Relaxed point defects in Cu7Ge (Pmmn)

Each is one defect in a periodic cell, named by the atoms that it adds and removes. Nearby atoms may have rearranged, and its site needn't be the most stable one. Unless it was free, the lattice is the bulk crystal's, which may come from another functional.

One Cu vacancy (Cu55Ge8), relaxed in r2SCAN:
63
Lattice="8.3505 5.1448 0 8.3505 -5.1448 0 0 -5.1448 -8.8631" pbc="T T T"
Ge 5.219 -6.431 -8.065
Ge 13.57 -6.431 -8.065
Cu 5.199 -3.859 -8.084
Cu 9.394 -3.859 -8.09
Cu 13.59 -3.859 -8.084
Ge 9.394 -6.468 -8.045
Ge 9.394 -1.249 -8.045
Cu 7.342 -7.737 -7.369
Cu 3.096 -5.125 -7.369
Cu 7.302 -5.139 -7.355
Cu 11.486 -5.139 -7.355
Cu 3.096 -2.592 -7.369
Cu 7.302 -2.578 -7.355
Cu 11.486 -2.578 -7.355
Cu 7.342 0.019 -7.369
Cu 9.394 -7.745 -5.894
Cu 5.217 -5.134 -5.874
Cu 9.394 -5.131 -5.869
Cu 13.572 -5.134 -5.874
Cu 5.217 -2.583 -5.874
Cu 9.394 -2.586 -5.869
Cu 13.572 -2.583 -5.874
Cu 9.394 0.028 -5.894
Cu 7.312 -6.439 -5.155
Cu 3.13 -3.859 -5.175
Cu 7.306 -3.859 -5.166
Cu 11.482 -3.859 -5.166
Cu 3.126 -1.294 -5.155
Cu 7.312 -1.279 -5.155
Cu 11.476 -1.279 -5.155
Cu 7.308 1.286 -5.175
Cu 9.394 -6.433 -3.697
Cu 5.219 -3.859 -3.715
Cu 9.394 -3.859 -3.708
Cu 13.57 -3.859 -3.715
Cu 5.219 -1.286 -3.703
Cu 9.394 -1.285 -3.697
Cu 13.57 -1.286 -3.703
Cu 9.394 1.286 -3.726
Cu 7.306 -5.157 -2.993
Cu 3.132 -2.558 -2.992
Cu 7.306 -2.56 -2.993
Cu 11.482 -2.56 -2.993
Cu 3.132 -0.012 -2.993
Cu 7.306 -0.014 -2.992
Cu 11.483 -0.014 -2.992
Cu 7.306 2.586 -2.992
Cu 9.394 -5.141 -1.49
Cu 5.22 -2.569 -1.51
Cu 9.394 -2.577 -1.49
Cu 13.568 -2.569 -1.51
Cu 5.218 -0.003 -1.51
Cu 9.394 -0.007 -1.514
Cu 13.571 -0.003 -1.51
Cu 9.394 2.579 -1.514
Ge 7.332 -3.859 -0.774
Cu 3.117 -1.276 -0.766
Cu 7.321 -1.297 -0.766
Cu 11.467 -1.297 -0.766
Ge 3.107 1.286 -0.774
Ge 7.308 1.286 -0.795
Ge 11.481 1.286 -0.795
Cu 7.321 3.869 -0.766

One Ge vacancy (Cu56Ge7), relaxed in r2SCAN:
63
Lattice="8.3505 5.1448 0 8.3505 -5.1448 0 0 -5.1448 -8.8631" pbc="T T T"
Cu 9.414 -8.959 -8.103
Ge 5.23 -6.431 -8.069
Cu 9.404 -6.431 -8.099
Ge 13.555 -6.431 -8.084
Cu 9.414 -3.904 -8.103
Cu 13.563 -3.873 -8.096
Cu 5.212 -3.845 -8.096
Ge 9.403 -1.286 -8.077
Cu 7.321 -7.723 -7.367
Cu 11.481 -5.156 -7.379
Cu 3.139 -5.14 -7.365
Cu 7.321 -5.139 -7.367
Cu 3.131 -2.561 -7.379
Cu 7.318 -2.572 -7.365
Cu 11.489 -2.578 -7.365
Cu 7.318 -0.001 -7.365
Cu 9.407 -7.705 -5.906
Cu 9.407 -5.157 -5.906
Cu 5.219 -5.13 -5.876
Cu 13.586 -5.132 -5.871
Cu 5.235 -2.585 -5.871
Cu 9.404 -2.593 -5.885
Cu 13.57 -2.588 -5.876
Cu 9.404 0.021 -5.885
Cu 7.316 -6.431 -5.17
Cu 3.134 -3.854 -5.176
Cu 7.323 -3.868 -5.176
Cu 11.484 -3.863 -5.176
Cu 3.134 -1.286 -5.177
Cu 7.318 -1.286 -5.156
Cu 7.323 1.296 -5.176
Cu 11.485 -1.286 -5.145
Cu 9.399 -6.431 -3.715
Cu 5.22 -3.866 -3.712
Cu 9.403 -3.854 -3.72
Cu 13.57 -3.851 -3.712
Cu 5.217 -1.286 -3.698
Cu 9.399 -1.286 -3.697
Cu 13.578 -1.286 -3.693
Cu 9.403 1.281 -3.72
Cu 7.312 -5.154 -2.996
Cu 3.132 -2.563 -2.998
Cu 7.31 -2.562 -2.999
Cu 11.485 -2.546 -2.978
Cu 3.132 -0.01 -2.998
Cu 7.31 -0.01 -2.999
Cu 11.485 -0.026 -2.978
Cu 7.312 2.582 -2.996
Cu 9.394 -5.153 -1.524
Cu 5.213 -2.57 -1.503
Cu 13.547 -2.556 -1.496
Cu 9.426 -2.548 -1.497
Cu 5.213 -0.002 -1.503
Cu 9.426 -0.025 -1.497
Cu 13.547 -0.017 -1.496
Cu 9.394 2.58 -1.524
Ge 7.33 -3.836 -0.794
Cu 3.122 -1.286 -0.781
Cu 7.346 -1.286 -0.775
Ge 11.462 1.208 -0.804
Ge 7.33 1.263 -0.794
Ge 3.112 1.365 -0.804
Cu 7.298 3.859 -0.789
